Relaxed structures from a DFT study of interstitial O near the interface of amorphous HfO2 on amorphous InGaZn4O7

They can include metastable forms and reference structures, such as a clean host or a free molecule. Learned potentials proposed many of the starting structures, and made any amorphous part.

A periodic cell (Ga11Hf40In11O158Zn44, charge -1, net moment 1 μB), relaxed in HSE06:
264
Lattice="11 0 0 0 11 0 0 0 26.5684" pbc="T T T"
O 4.375 8.593 0.109
O 2.922 6.465 0.637
O 10.937 7.113 0.563
In 1.5 2.519 0.817
O 6.743 8.943 0.934
O 9.695 9.491 0.915
Zn 0.128 10.797 1.042
Zn 7.329 7.086 1.115
O 6.153 5.53 1.331
Zn 5.905 1.764 1.416
O 1.28 4.468 1.428
Zn 2.84 8.357 1.422
O 1.844 9.96 1.434
O 5.163 10.952 1.519
In 7.955 10.481 1.593
O 10.872 1.589 2.003
Zn 4.407 6.036 1.959
Zn 3.311 0.049 2.121
Zn 10.15 7.915 2.195
O 7.824 1.409 2.291
O 2.637 1.857 2.431
Zn 5.503 9.131 2.528
O 5.431 3.175 2.618
O 8.889 4.105 2.686
Zn 6.911 4.35 2.709
Ga 9.303 2.345 2.758
O 8.415 7.227 2.791
O 4.182 7.797 2.873
Zn 1.476 5.16 3.175
O 3.46 5.38 3.564
O 7.022 9.939 3.591
Zn 0.986 1.818 3.686
In 3.74 3.19 3.718
O 0.11 6.487 3.657
O 10.242 9.155 3.939
O 3.965 10.575 3.989
In 9.024 5.692 4.122
Zn 5.755 0.209 4.418
O 1.717 3.499 4.386
O 9.948 1.857 4.495
Zn 8.202 8.677 4.455
O 7.082 4.859 4.63
Ga 3.561 6.998 4.615
O 2.165 8.364 4.585
Ga 0.391 7.933 4.776
Zn 10.123 10.928 4.755
O 4.997 2.052 5.049
O 1.266 0.305 5.084
Ga 2.727 10.034 5.163
Zn 6.366 3.333 5.495
O 8.259 7.186 5.675
O 5.025 7.372 5.684
Zn 0.999 4.664 5.837
O 10.007 4.946 5.848
Zn 9.538 3.042 6.089
O 2.355 6.058 6.073
Zn 6.497 6.128 6.076
O 8.884 10.384 6.138
O 5.99 10.826 6.409
Ga 1.177 1.358 6.63
O 0.078 7.92 6.584
O 7.756 2.392 6.731
Zn 4.674 1.313 6.798
Zn 5.299 8.945 6.802
O 0.45 3.001 6.886
O 5.325 4.469 6.862
O 3.279 9.534 6.884
Ga 7.669 0.485 6.962
Zn 3.664 5.3 7.346
In 9.425 6.571 7.329
O 2.837 1.15 7.393
Zn 10.198 9.57 7.42
Zn 1.927 7.698 7.504
O 0.064 0.347 7.691
O 7.565 5.564 7.969
O 5.23 2.031 8.534
In 6.518 3.708 8.455
O 6.176 8.354 8.486
Ga 2.657 10.516 8.484
O 3.381 6.856 8.556
Zn 0.606 3.887 8.683
O 10.644 5.562 8.694
O 7.675 0.251 8.775
O 9.362 8.393 8.765
O 1.412 9.177 8.806
O 2.568 4.145 8.858
Zn 3.311 2.383 9.235
Ga 0.234 0.956 9.429
Zn 4.424 8.334 9.464
Zn 5.763 0.511 9.617
In 6.732 6.525 9.618
O 4.173 10.301 9.625
O 2.032 0.832 9.831
O 10.652 2.618 9.805
In 7.758 9.367 9.889
O 5.32 4.977 10.02
In 3.218 5.609 10.299
O 7.343 3.168 10.416
Ga 10.312 5.96 10.437
In -0.001 8.991 10.361
O 10.112 10.919 10.384
Zn 8.247 1.399 10.457
O 8.474 6.109 10.835
O 0.638 7.116 10.929
O 6.933 0.017 11.14
O 4.056 2.162 11.072
O 3.781 7.505 11.122
O 6.485 8.007 11.051
Zn 5.544 3.441 11.383
O 9.104 8.899 11.537
In 3.358 0.033 11.581
Zn 8.466 4.3 11.629
O 10.489 4.589 11.693
Zn 10.781 2.65 11.766
O 1.611 9.865 11.948
O 2.458 4.808 12.099
Zn 2.151 7.974 12.152
O 9.095 1.652 12.311
Zn 9.468 10.68 12.276
Zn 2.766 2.823 12.404
Ga 5.132 7.958 12.442
Zn 8.193 7.444 12.461
O 4.747 9.769 12.668
O 1.067 1.916 12.966
Zn 0.631 5.464 13.032
Zn 6.41 10.797 13.003
O 5.196 4.051 13.223
O 3.754 1.015 13.491
O 6.486 7.129 13.503
O 8.195 4.138 13.552
O 3.804 7.197 13.617
O 1.245 7.193 13.68
Zn 1.076 10.913 13.707
O 6.563 1.645 13.84
Zn 3.56 5.198 13.806
Ga 8.279 2.314 13.885
O 9.416 6.705 13.872
O 10.23 10.057 13.935
Zn 6.524 5.192 13.963
Zn 10.638 8.146 14.287
O 2.968 3.297 14.394
O 7.259 9.652 14.357
O 10.951 4.303 14.611
Hf 4.83 2.316 14.704
Zn 4.083 10.383 14.656
O 2.219 9.786 14.886
Hf 1.16 2.738 15.003
O 9.328 1.585 15.209
O 4.607 8.45 15.16
Hf 9.284 5.289 15.306
Hf 2.561 7.727 15.294
Hf 8.823 10.392 15.46
O 0.999 0.895 15.603
O 7.284 5.933 15.637
Hf 6.653 7.91 15.559
O 2.889 5.78 15.692
O 4.806 0.765 16.059
O 5.051 3.831 16.099
O 0.632 7.998 16.078
O 8.173 3.805 16.229
O 8.568 8.387 16.153
O 7.589 0.507 16.629
O 1.835 3.29 16.844
O 10.291 10.044 16.753
Hf 1.351 10.255 16.855
O 9.816 6.026 17.095
O 5.412 6.562 17.057
O 6.002 9.125 17.108
Hf 8.75 2.151 17.239
O 2.892 8.732 17.157
Hf 3.336 4.663 17.27
Hf 6.582 4.764 17.38
Hf 10.2 7.997 17.503
Hf 5.864 0.102 17.698
O 1.921 0.681 18.106
O 10.255 3.535 18.069
Hf 4.482 7.957 18.136
O 10.115 1.066 18.36
O 7.248 2.871 18.35
Hf 0.894 2.286 18.525
O 3.019 6.266 18.529
O 4.911 4.293 18.57
O 0.52 9.252 18.639
O 7.697 5.867 18.765
O 4.658 9.926 18.948
O 8.834 8.652 18.962
O 7.433 0.254 19.096
O 2.311 3.82 19.222
Hf 9.58 5.135 19.189
O 5.101 1.515 19.251
O 0.202 6.692 19.256
Hf 9.296 10.623 19.596
O 5.593 7.463 19.845
Hf 4.187 3.25 20.125
Hf 1.799 5.671 20.156
Hf 7.187 2.006 20.339
Hf 7.651 7.661 20.264
O 8.635 3.636 20.401
O 0.607 2.007 20.529
Hf 1.092 8.854 20.455
Hf 4.362 10.989 20.578
O 2.399 10.357 20.667
O 10.907 4.657 20.784
O 8.948 1.132 20.885
O 2.633 7.548 20.852
O 8.944 6.387 20.971
O 10.832 10.355 21.047
O 5.889 3.425 21.149
O 3.337 1.69 21.194
O 3.509 4.927 21.283
O 8.322 9.518 21.307
O 6.143 0.534 21.478
Hf 9.989 2.75 21.579
Hf 4.691 7.367 21.694
Hf 1.576 0.798 21.89
O 4.736 9.431 21.878
O 10.944 7.931 22.051
O 6.716 7.95 22.158
O 1.357 5.838 22.386
Hf 10.17 5.889 22.503
O 7.822 2.534 22.713
O 5.737 5.878 22.669
Hf 6.631 10.001 22.68
O 1.635 3.074 22.895
Hf 9.92 9.854 22.882
O 10.809 1.115 22.993
Hf 6.5 4.058 23.014
O 1.465 9.7 23.023
O 10.257 3.921 23.235
Hf 2.838 4.521 23.179
O 3.6 7.349 23.405
Hf 1.564 7.658 23.42
O 8.252 5.468 23.487
O 4.576 3.449 23.644
O 8.285 10.862 23.578
O 2.447 0.885 23.78
O 8.859 8.239 23.784
Hf 7.101 7.078 24.109
O 5.707 0.611 24.28
Hf 0.436 2.455 24.526
O 10.967 6.73 24.494
O 6.095 8.906 24.495
Hf 7.724 1.476 24.652
O 2.445 5.663 24.831
O 10.721 9.723 24.825
Hf 4.057 1.832 24.872
Zn 9.077 4.137 24.926
O 7.128 3.545 25.005
Hf 1.81 10.4 25.016
O 9.491 2.094 25.172
O 5.596 6.112 25.271
O 2.111 8.388 25.261
O 2.342 2.93 25.498
Hf 3.893 7.133 25.465
O 10.936 4.125 25.738
Hf 9.847 8.097 25.657
O 3.641 0.005 25.81
O 8.181 7.01 25.923
O 0.816 0.9 26.047
Hf 5.547 10.161 26.072
O 7.262 0.368 26.332
Zn 5.864 4.384 26.288
O 5.025 2.609 26.422
Hf 1.065 5.654 26.375

A periodic cell (Ga11Hf40In11O158Zn44, charge -2), relaxed in HSE06:
264
Lattice="11 0 0 0 11 0 0 0 26.5684" pbc="T T T"
O 4.393 8.586 0.107
O 10.942 7.101 0.549
O 2.935 6.466 0.643
In 1.471 2.511 0.831
O 6.756 8.936 0.923
O 9.706 9.478 0.901
Zn 0.138 10.779 1.038
Zn 7.339 7.075 1.089
O 6.16 5.52 1.321
Zn 5.909 1.751 1.406
O 1.272 4.467 1.438
Zn 2.854 8.35 1.414
O 1.855 9.949 1.441
O 5.159 10.942 1.504
In 7.967 10.471 1.578
O 10.863 1.573 2.014
Zn 4.415 6.03 1.956
Zn 3.316 0.044 2.128
Zn 10.15 7.898 2.18
O 7.824 1.395 2.286
O 2.628 1.846 2.441
Zn 5.511 9.123 2.504
O 5.426 3.16 2.611
O 8.881 4.091 2.696
Zn 6.902 4.341 2.708
Ga 9.297 2.331 2.769
O 8.415 7.215 2.779
O 4.192 7.791 2.878
Zn 1.48 5.159 3.18
O 3.467 5.372 3.56
O 7.022 9.932 3.585
Zn 0.982 1.807 3.696
In 3.737 3.18 3.717
O 0.105 6.484 3.657
O 10.235 9.151 3.938
O 3.961 10.572 3.998
In 9.013 5.687 4.124
Zn 5.755 0.193 4.425
O 1.713 3.493 4.387
Zn 8.199 8.667 4.446
O 9.942 1.844 4.503
O 7.068 4.852 4.631
Ga 3.559 6.992 4.615
O 2.162 8.362 4.589
Ga 0.385 7.929 4.775
Zn 10.115 10.915 4.775
O 1.26 0.297 5.093
O 4.994 2.042 5.05
Ga 2.725 10.029 5.173
Zn 6.363 3.322 5.505
O 8.25 7.18 5.668
O 5.02 7.37 5.691
Zn 0.982 4.661 5.832
O 9.99 4.941 5.85
O 2.345 6.046 6.049
Zn 9.529 3.035 6.096
Zn 6.485 6.119 6.085
O 8.882 10.371 6.159
O 5.987 10.819 6.417
Ga 1.169 1.357 6.637
O 0.07 7.916 6.584
O 7.751 2.38 6.728
Zn 4.666 1.31 6.803
Zn 5.295 8.941 6.81
O 0.441 3.001 6.884
O 5.303 4.457 6.855
O 3.274 9.536 6.896
Ga 7.667 0.476 6.978
Zn 3.637 5.283 7.34
In 9.4 6.579 7.342
O 2.828 1.146 7.4
Zn 1.898 7.698 7.506
Zn 10.204 9.564 7.461
O 0.043 0.359 7.691
O 7.528 5.578 7.969
O 5.218 2.025 8.538
In 6.478 3.725 8.473
O 3.343 6.848 8.53
O 6.159 8.358 8.509
Ga 2.642 10.518 8.502
Zn 0.594 3.887 8.683
O 10.624 5.556 8.692
O 7.665 0.249 8.793
O 2.558 4.133 8.846
O 9.34 8.373 8.766
O 1.379 9.19 8.8
Zn 3.297 2.374 9.258
Ga 0.218 0.956 9.433
Zn 4.396 8.332 9.435
Zn 5.742 0.504 9.629
In 6.708 6.533 9.643
O 4.153 10.299 9.646
O 2.015 0.827 9.844
O 10.643 2.619 9.804
In 7.765 9.357 9.915
O 5.293 4.976 10.009
In 3.175 5.618 10.293
O 7.318 3.183 10.422
Ga 10.299 5.965 10.437
In 0.048 8.993 10.435
O 10.114 10.9 10.382
Zn 8.203 1.414 10.469
O 8.461 6.109 10.828
O 0.659 7.087 10.922
O 4.059 2.135 11.082
O 3.796 7.503 11.065
O 6.501 7.994 11.107
O 6.909 0.007 11.153
Zn 5.524 3.449 11.395
In 3.357 0.002 11.629
Zn 8.445 4.317 11.649
O 9.111 8.893 11.553
O 10.463 4.591 11.695
Zn 10.777 2.66 11.767
O 1.611 9.821 11.962
O 2.413 4.77 12.06
Zn 2.19 7.92 12.228
O 9.078 1.671 12.292
Zn 9.456 10.7 12.26
Zn 2.76 2.81 12.405
Zn 8.135 7.453 12.475
Ga 5.066 7.91 12.479
O 4.717 9.726 12.743
O 1.057 1.911 12.966
Zn 0.596 5.479 13.036
Zn 6.364 10.798 13.013
O 5.179 4.059 13.219
O 3.755 0.987 13.519
O 3.666 7.169 13.536
O 8.172 4.158 13.567
O 6.413 7.129 13.56
O 1.166 7.192 13.725
Zn 1.077 10.915 13.736
O 6.56 1.656 13.826
Zn 3.527 5.219 13.772
Ga 8.275 2.337 13.882
O 9.374 6.704 13.854
O 10.21 10.085 13.915
Zn 6.491 5.186 14.017
Zn 10.583 8.163 14.299
O 2.964 3.302 14.386
O 7.186 9.664 14.38
O 10.933 4.321 14.624
Hf 4.826 2.307 14.706
Zn 4.126 10.32 14.768
O 2.223 9.795 14.915
Hf 1.153 2.759 15.003
O 9.354 1.62 15.182
Hf 9.282 5.331 15.331
Hf 2.565 7.738 15.3
Hf 8.787 10.425 15.417
O 1.006 0.918 15.601
Hf 6.594 7.93 15.594
O 4.566 8.481 15.58
O 2.897 5.792 15.701
O 7.294 5.957 15.658
O 4.843 0.774 16.075
O 5.089 3.832 16.085
O 0.603 8.041 16.088
O 8.591 8.388 16.074
O 8.203 3.834 16.245
O 7.604 0.582 16.582
O 10.244 10.101 16.695
O 1.838 3.315 16.84
Hf 1.312 10.281 16.87
O 9.822 6.061 17.149
O 5.441 6.521 17.095
Hf 8.78 2.173 17.239
Hf 3.355 4.681 17.272
O 2.716 8.737 17.298
O 6.255 9.156 17.27
Hf 6.585 4.769 17.386
Hf 10.136 8.064 17.455
Hf 5.938 0.134 17.71
Hf 4.51 8.091 17.95
O 1.939 0.704 18.098
O 10.28 3.569 18.088
O 10.153 1.099 18.347
O 7.287 2.884 18.366
Hf 0.924 2.309 18.523
O 3.003 6.242 18.513
O 4.926 4.263 18.571
O 0.299 9.421 18.67
O 7.69 5.877 18.803
O 8.777 8.666 18.93
O 4.62 9.988 18.857
O 7.511 0.29 19.07
O 2.344 3.795 19.239
Hf 9.579 5.147 19.211
O 5.139 1.519 19.263
O 0.297 6.852 19.358
Hf 9.379 10.61 19.566
O 5.56 7.527 19.779
Hf 4.211 3.224 20.122
Hf 1.85 5.681 20.139
Hf 7.622 7.646 20.202
Hf 7.226 1.993 20.347
O 8.66 3.65 20.418
Hf 1.049 8.768 20.377
O 0.655 1.994 20.534
Hf 4.349 10.957 20.54
O 2.392 10.299 20.598
O 10.943 4.673 20.748
O 9.004 1.127 20.87
O 2.636 7.551 20.871
O 8.976 6.417 20.955
O 10.874 10.332 21.068
O 3.348 1.639 21.2
O 5.909 3.408 21.151
O 3.569 4.975 21.249
O 8.349 9.519 21.299
O 6.158 0.498 21.436
Hf 10.041 2.74 21.561
Hf 4.69 7.349 21.624
Hf 1.589 0.712 21.859
O 4.723 9.418 21.858
O 6.714 7.948 22.114
O 10.96 7.961 22.065
O 1.372 5.856 22.381
Hf 10.2 5.895 22.484
O 5.769 5.868 22.63
O 7.825 2.502 22.699
Hf 6.626 9.991 22.652
Hf 9.889 9.839 22.845
O 1.709 3.171 22.937
O 10.839 1.132 22.96
Hf 6.533 4.051 23.001
O 1.586 9.718 23.027
O 10.29 3.921 23.207
Hf 2.915 4.606 23.162
O 3.62 7.267 23.38
Hf 1.597 7.684 23.391
O 8.274 5.454 23.468
O 8.276 10.839 23.577
O 4.611 3.46 23.651
O 2.376 0.949 23.802
O 8.861 8.212 23.757
Hf 7.104 7.064 24.063
O 5.715 0.602 24.262
Hf 0.512 2.441 24.493
O 10.995 6.723 24.481
O 6.088 8.885 24.477
Hf 7.746 1.471 24.639
O 10.745 9.688 24.776
Hf 4.058 1.845 24.86
Zn 9.122 4.108 24.895
O 2.482 5.638 24.865
O 7.167 3.539 24.996
Hf 1.822 10.397 25.011
O 9.527 2.076 25.123
O 5.61 6.095 25.247
O 2.145 8.378 25.243
Hf 3.91 7.126 25.456
O 2.376 2.899 25.565
Hf 9.86 8.074 25.624
O 10.972 4.1 25.728
O 3.657 10.992 25.769
O 8.185 7.004 25.897
Hf 5.559 10.155 26.044
O 0.815 0.876 26.055
O 7.272 0.359 26.321
Zn 5.889 4.376 26.265
O 5.063 2.594 26.401
Hf 1.08 5.64 26.37

A periodic cell (Ga11Hf40In11O158Zn44, charge +1, net moment 1 μB), relaxed in HSE06:
264
Lattice="11 0 0 0 11 0 0 0 26.5684" pbc="T T T"
O 4.385 8.618 0.141
O 10.959 7.116 0.547
O 2.956 6.478 0.646
In 1.471 2.521 0.85
O 6.768 8.967 0.924
O 9.713 9.496 0.884
Zn 0.154 10.794 1.05
Zn 7.34 7.103 1.111
O 6.166 5.548 1.31
Zn 5.909 1.792 1.426
Zn 2.857 8.37 1.441
O 1.303 4.479 1.465
O 1.865 9.972 1.459
O 5.159 10.982 1.524
In 7.985 10.502 1.581
O 10.867 1.585 2.018
Zn 4.421 6.027 1.968
Zn 3.314 0.069 2.162
Zn 10.174 7.917 2.181
O 7.82 1.427 2.294
O 2.626 1.873 2.468
Zn 5.53 9.149 2.509
O 5.403 3.231 2.585
O 8.897 4.121 2.678
Zn 6.919 4.372 2.693
Ga 9.303 2.361 2.76
O 8.435 7.238 2.779
O 4.226 7.808 2.871
Zn 1.477 5.175 3.212
O 3.457 5.421 3.61
O 7.045 9.954 3.575
Zn 0.988 1.851 3.715
In 3.737 3.216 3.725
O 0.115 6.504 3.657
O 10.263 9.171 3.916
O 3.979 10.575 4.013
In 9.05 5.696 4.117
Zn 5.775 0.234 4.382
O 1.731 3.53 4.434
Zn 8.212 8.655 4.398
O 9.961 1.884 4.497
O 7.096 4.881 4.615
Ga 3.624 7.052 4.588
O 2.189 8.349 4.588
Zn 10.136 10.947 4.708
Ga 0.402 7.949 4.77
O 5.012 2.078 5.031
O 1.276 0.309 5.091
Ga 2.728 10.031 5.171
Zn 6.356 3.374 5.473
O 8.293 7.192 5.656
O 5.051 7.387 5.693
Zn 1.048 4.675 5.911
O 10.049 4.956 5.857
Zn 9.565 3.061 6.089
Zn 6.532 6.149 6.069
O 8.901 10.446 6.108
O 2.37 6.08 6.271
O 6.002 10.86 6.377
Ga 1.193 1.346 6.646
O 0.088 7.938 6.573
O 7.762 2.432 6.734
Zn 5.349 8.993 6.726
Zn 4.668 1.323 6.768
Ga 7.674 0.522 6.928
O 0.458 2.983 6.93
O 5.354 4.504 6.884
O 3.283 9.504 6.888
In 9.473 6.563 7.306
Zn 10.174 9.57 7.327
O 2.855 1.132 7.409
Zn 3.707 5.298 7.473
Zn 1.989 7.654 7.545
O 0.161 0.259 7.718
O 7.633 5.523 7.941
O 6.328 8.345 8.332
In 6.59 3.653 8.397
O 5.232 2.031 8.513
Ga 2.653 10.458 8.475
O 7.684 0.274 8.737
Zn 0.633 3.899 8.72
O 10.697 5.603 8.739
O 9.376 8.397 8.71
O 3.505 6.885 8.827
O 2.601 4.147 8.913
O 1.493 9.057 8.884
Zn 3.315 2.354 9.212
Ga 0.256 0.925 9.439
Zn 4.618 8.356 9.44
In 6.723 6.458 9.543
Zn 5.737 0.535 9.608
O 4.192 10.25 9.604
O 2.052 0.775 9.836
O 10.689 2.59 9.807
In 7.686 9.356 9.751
O 5.35 4.908 10.022
In 10.889 8.94 10.235
Zn 8.248 1.375 10.403
O 7.364 3.136 10.379
In 3.313 5.513 10.433
O 10.115 10.877 10.361
Ga 10.259 5.936 10.466
O 8.399 6.096 10.813
O 6.097 7.991 10.823
O 4.053 2.096 11.067
O 0.44 7.176 11.136
O 6.909 10.995 11.086
Zn 5.569 3.35 11.33
O 8.896 8.878 11.435
In 3.334 10.991 11.536
Zn 8.434 4.268 11.623
O 10.44 4.565 11.698
Zn 10.754 2.63 11.765
O 3.683 6.994 11.952
O 1.609 9.862 11.987
O 2.323 4.641 12.101
Zn 2.046 8.007 12.124
Zn 9.357 10.647 12.184
O 9.064 1.63 12.27
Zn 2.717 2.683 12.394
Zn 8.155 7.394 12.413
Ga 5.151 7.97 12.479
O 4.727 9.748 12.593
Zn 6.394 10.779 12.943
O 1.003 1.865 12.996
Zn 0.603 5.446 13.053
O 5.159 3.989 13.15
O 6.451 7.048 13.409
O 3.698 0.907 13.491
O 8.197 4.107 13.549
Zn 3.517 5.048 13.649
O 9.385 6.636 13.702
Zn 1.019 10.873 13.726
O 6.555 1.604 13.798
O 1.397 7.194 13.774
O 10.172 9.991 13.787
Ga 8.282 2.278 13.864
Zn 6.509 5.098 13.9
Zn 10.641 8.115 13.938
O 7.227 9.589 14.273
O 2.955 3.187 14.403
O 10.912 4.299 14.632
Zn 4.025 10.255 14.62
Hf 4.808 2.203 14.659
O 4.483 8.248 14.77
Hf 1.124 2.721 14.993
O 2.087 9.691 14.976
O 9.325 1.497 15.165
Hf 9.291 5.368 15.302
O 3.17 5.76 15.418
Hf 2.613 7.71 15.403
Hf 8.79 10.253 15.384
Hf 6.491 7.851 15.521
O 0.996 0.899 15.649
O 7.252 5.891 15.562
O 10.716 7.032 15.683
O 4.79 0.692 16.027
O 5.121 3.759 16.009
O 8.252 3.766 16.173
O 8.38 8.382 16.211
O 10.496 9.678 16.374
O 7.613 0.396 16.579
O 0.828 7.16 16.576
O 1.81 3.379 16.814
O 5.392 6.559 17.01
O 5.827 9.101 16.997
Hf 1.379 10.35 16.95
Hf 3.382 4.67 17.142
Hf 8.776 2.071 17.171
Hf 6.579 4.622 17.234
O 2.84 8.742 17.211
O 9.381 5.987 17.439
Hf 10.084 7.998 17.505
Hf 5.875 0.053 17.667
O 2.025 0.777 18.133
O 10.227 3.47 18.121
O 10.192 0.928 18.167
Hf 4.49 7.922 18.196
O 7.261 2.836 18.27
O 3.026 6.237 18.364
Hf 0.925 2.342 18.537
O 4.898 4.229 18.465
O 0.309 9.421 18.634
O 7.631 5.792 18.726
O 8.772 8.675 18.933
O 7.478 0.241 19.036
O 4.711 9.886 18.954
O 5.118 1.488 19.219
O 2.314 3.821 19.223
Hf 9.513 5.02 19.315
O 0.339 6.893 19.411
Hf 9.378 10.618 19.572
O 5.679 7.464 19.845
Hf 4.189 3.231 20.086
Hf 1.858 5.693 20.123
Hf 7.17 1.953 20.293
O 8.575 3.628 20.425
Hf 7.681 7.794 20.383
Hf 1.054 8.76 20.38
O 0.591 1.993 20.517
Hf 4.34 10.969 20.549
O 2.383 10.309 20.572
O 2.76 7.579 20.659
O 8.978 1.148 20.796
O 10.922 4.653 20.774
O 8.947 6.407 20.94
O 5.893 3.401 21.106
O 10.868 10.338 21.062
O 3.314 1.669 21.157
O 3.58 4.986 21.2
O 8.366 9.539 21.299
O 6.138 0.528 21.442
Hf 9.981 2.723 21.621
Hf 4.699 7.396 21.684
Hf 1.57 0.716 21.84
O 4.696 9.458 21.9
O 10.951 7.982 22.075
O 6.699 8.034 22.208
O 1.405 5.934 22.316
Hf 10.208 5.909 22.504
O 5.778 5.892 22.624
O 7.871 2.526 22.688
Hf 6.543 10.089 22.781
O 10.826 1.169 22.942
Hf 9.892 9.86 22.876
O 1.736 3.253 22.968
Hf 6.552 4.066 22.966
O 1.598 9.73 23.015
Hf 2.957 4.676 23.15
O 10.299 3.952 23.222
O 8.284 5.498 23.446
O 3.579 7.274 23.363
Hf 1.55 7.709 23.458
O 4.632 3.487 23.629
O 8.281 10.885 23.571
O 2.354 0.991 23.781
O 8.851 8.262 23.791
Hf 7.11 7.085 24.112
O 5.734 0.581 24.227
Hf 0.548 2.474 24.501
O 10.967 6.727 24.473
O 6.04 8.889 24.533
Hf 7.767 1.51 24.674
O 10.775 9.685 24.766
Hf 4.057 1.891 24.857
Zn 9.144 4.138 24.917
O 2.462 5.686 24.856
O 7.189 3.582 24.965
Hf 1.841 10.436 25.011
O 9.55 2.098 25.119
O 5.598 6.117 25.245
O 2.158 8.416 25.267
Hf 3.915 7.169 25.474
O 2.408 2.912 25.593
O 0 4.104 25.745
Hf 9.855 8.102 25.657
O 3.669 0.033 25.751
O 8.193 7.008 25.916
O 0.825 0.896 26.05
Hf 5.553 10.183 26.092
O 7.283 0.383 26.321
Zn 5.91 4.402 26.259
O 5.128 2.593 26.362
Hf 1.103 5.645 26.404
